Relaxed point defects in W2TeS3 (P63/mmc)

Each is one defect in a periodic cell, named by the atoms that it adds and removes. Nearby atoms may have rearranged, and its site needn't be the most stable one. Unless it was free, the lattice is the bulk crystal's, which may come from another functional.

One W vacancy (S36Te12W23, charge -2), relaxed in r2SCAN+rVV10:
71
Lattice="9.7452 5.6264 0 0 11.2528 0 0 0 13.2301" pbc="T T T"
Te 6.528 3.775 1.437
Te 3.213 9.4 1.422
Te 0.004 3.326 1.683
S 3.297 3.787 1.736
S 4.828 6.593 1.748
S 6.437 9.408 1.741
S 1.688 1.039 1.783
S 1.573 6.53 1.759
S 8.043 6.658 1.785
S 0.007 9.46 1.805
S 8.166 12.144 1.752
S 4.912 12.218 1.752
W 3.351 1.963 3.305
W 1.752 4.679 3.307
W 4.831 4.754 3.307
W 8.139 4.829 3.309
W 3.199 7.433 3.308
W 6.376 7.584 3.309
W 7.983 10.301 3.309
W 4.897 10.367 3.307
W 1.623 10.467 3.308
W 6.549 13.048 3.306
W 9.736 13.131 3.308
S 1.682 1.05 4.819
S 8.037 6.652 4.838
S 0.006 9.46 4.811
Te 0.001 3.33 4.938
S 3.298 3.785 4.875
S 1.574 6.527 4.857
S 4.828 6.589 4.868
S 6.436 9.41 4.876
S 8.164 12.145 4.862
S 4.912 12.219 4.859
Te 6.527 3.774 5.176
Te 3.214 9.399 5.193
Te 0.002 7.5 8.023
Te 6.5 7.497 8.02
Te 3.25 13.12 8.02
S 0 1.874 8.377
S 1.616 4.677 8.372
S 4.88 4.678 8.378
S 3.248 7.5 8.377
S 1.633 10.308 8.378
S 4.872 10.307 8.378
S 8.135 10.301 8.374
S 6.499 13.126 8.378
S 8.118 15.937 8.375
W 0.006 3.74 9.92
W 3.247 3.802 9.919
W 1.676 6.524 9.919
W 4.825 6.531 9.919
W 8.174 6.529 9.919
W 0.001 9.433 9.92
W 3.254 9.37 9.92
W 6.501 9.429 9.921
W 1.576 12.158 9.92
W 4.926 12.156 9.92
W 8.074 12.153 9.92
W 6.504 14.996 9.919
S 0 1.874 11.463
S 1.617 4.677 11.467
S 4.881 4.678 11.459
S 3.248 7.5 11.461
S 1.634 10.307 11.462
S 4.871 10.307 11.462
S 8.136 10.3 11.467
S 6.499 13.126 11.462
S 8.118 15.936 11.463
Te 0.002 7.5 11.816
Te 6.499 7.495 11.82
Te 3.249 13.122 11.819

One interstitial W atom (S36Te12W25, charge +2, atomic moments summing to 1.7 μB), relaxed in r2SCAN+rVV10:
73
Lattice="9.7452 5.6264 0 0 11.2528 0 0 0 13.2301" pbc="T T T"
W 6.539 12.619 0.403
Te 6.524 3.808 1.34
Te 0.037 3.739 1.428
Te 3.258 9.363 1.429
S 3.247 3.753 1.776
S 1.639 6.581 1.809
S 4.882 6.566 1.779
S 8.146 6.561 1.782
S 0.041 9.37 1.783
S 6.525 9.378 1.78
S 1.64 12.196 1.796
S 4.806 12.186 1.813
S 8.27 12.166 1.816
W 0.014 1.821 3.33
W 3.241 1.912 3.342
W 1.691 4.72 3.334
W 4.82 4.699 3.31
W 3.276 7.443 3.336
W 6.512 7.494 3.31
W 1.597 10.347 3.331
W 4.94 10.328 3.327
W 8.105 10.324 3.336
W 6.518 13.055 3.339
W 8.224 15.949 3.325
W 0.041 7.548 3.373
S 3.27 3.767 4.883
S 1.654 6.571 4.891
S 4.909 6.553 4.858
S 8.125 6.563 4.859
S 0.029 9.406 4.899
S 6.519 9.355 4.87
S 1.637 12.196 4.875
S 4.883 12.194 4.868
S 8.141 12.189 4.878
Te 0.021 3.748 5.232
Te 3.274 9.378 5.227
Te 6.517 14.999 5.197
Te 3.202 1.896 7.998
Te 6.473 7.51 8.025
Te 9.733 13.144 8.012
S 4.834 10.302 8.347
S 1.595 4.699 8.375
S 4.848 4.71 8.354
S 8.101 4.713 8.356
S 3.219 7.517 8.369
S 9.718 7.525 8.371
S 1.604 10.32 8.369
S 8.11 10.308 8.358
S 6.469 13.151 8.361
W 1.546 0.922 9.906
W 3.232 3.819 9.909
W 6.475 3.804 9.89
W 1.652 6.546 9.912
W 4.79 6.55 9.913
W 8.154 6.55 9.913
W 3.224 9.384 9.911
W 9.726 9.386 9.921
W 6.468 9.452 9.903
W 4.86 12.151 9.86
W 8.069 12.157 9.879
W 9.713 15.074 9.911
S 6.444 13.14 11.345
S 4.858 4.705 11.448
S 8.089 4.708 11.448
S 4.849 10.333 11.445
S 1.603 4.697 11.454
S 3.22 7.521 11.457
S 9.723 7.518 11.458
S 1.603 10.323 11.451
S 8.085 10.328 11.456
Te 3.22 1.881 11.788
Te 6.47 7.519 11.799
Te 9.722 13.144 11.8

One interstitial W atom (S36Te12W25, charge +1, atomic moments summing to 0.9 μB), relaxed in r2SCAN+rVV10:
73
Lattice="9.7452 5.6264 0 0 11.2528 0 0 0 13.2301" pbc="T T T"
W 6.506 12.608 0.435
Te 6.5 3.85 1.254
Te 0.026 3.73 1.434
Te 3.241 9.354 1.437
S 1.632 0.945 1.808
S 3.236 3.757 1.781
S 4.871 6.547 1.791
S 1.629 6.577 1.816
S 8.129 6.551 1.788
S 0.025 9.376 1.783
S 6.507 9.368 1.779
S 4.744 12.178 1.793
S 8.276 12.164 1.784
W 1.675 4.719 3.341
W 4.803 4.686 3.332
W 3.267 7.436 3.346
W 9.744 7.439 3.338
W 6.498 7.485 3.316
W 1.585 10.344 3.337
W 4.923 10.327 3.323
W 8.088 10.325 3.323
W 6.504 13.046 3.294
W 8.204 15.941 3.329
W 3.223 1.935 3.366
W 0.03 7.557 3.373
S 1.623 0.941 4.887
S 3.248 3.776 4.901
S 4.9 6.544 4.87
S 1.636 6.571 4.895
S 8.108 6.551 4.866
S 0.015 9.404 4.9
S 6.506 9.358 4.864
S 4.884 12.204 4.854
S 8.117 12.196 4.855
Te 3.268 9.38 5.227
Te 9.74 9.375 5.228
Te 6.508 14.966 5.188
Te 3.228 1.89 8.004
Te 6.488 7.516 8.023
Te 9.743 13.145 8.005
S 1.606 4.697 8.368
S 4.863 4.709 8.353
S 8.114 4.711 8.354
S 3.238 7.524 8.365
S 9.733 7.525 8.368
S 1.623 10.323 8.367
S 4.854 10.313 8.357
S 8.12 10.312 8.361
S 6.484 13.153 8.37
W 1.561 0.924 9.905
W 3.242 3.822 9.904
W 6.49 3.8 9.895
W 1.668 6.549 9.902
W 8.168 6.549 9.91
W 4.805 6.552 9.908
W 3.243 9.389 9.913
W 9.738 9.387 9.917
W 6.484 9.455 9.909
W 4.888 12.159 9.881
W 8.083 12.164 9.884
W 9.732 15.075 9.904
S 1.614 4.702 11.449
S 4.863 4.706 11.443
S 8.112 4.707 11.445
S 1.618 10.324 11.449
S 6.479 13.155 11.382
S 3.235 7.521 11.452
S 9.736 7.519 11.455
S 4.867 10.332 11.457
S 8.105 10.331 11.458
Te 3.232 1.89 11.792
Te 0.001 7.517 11.79
Te 6.486 7.515 11.801
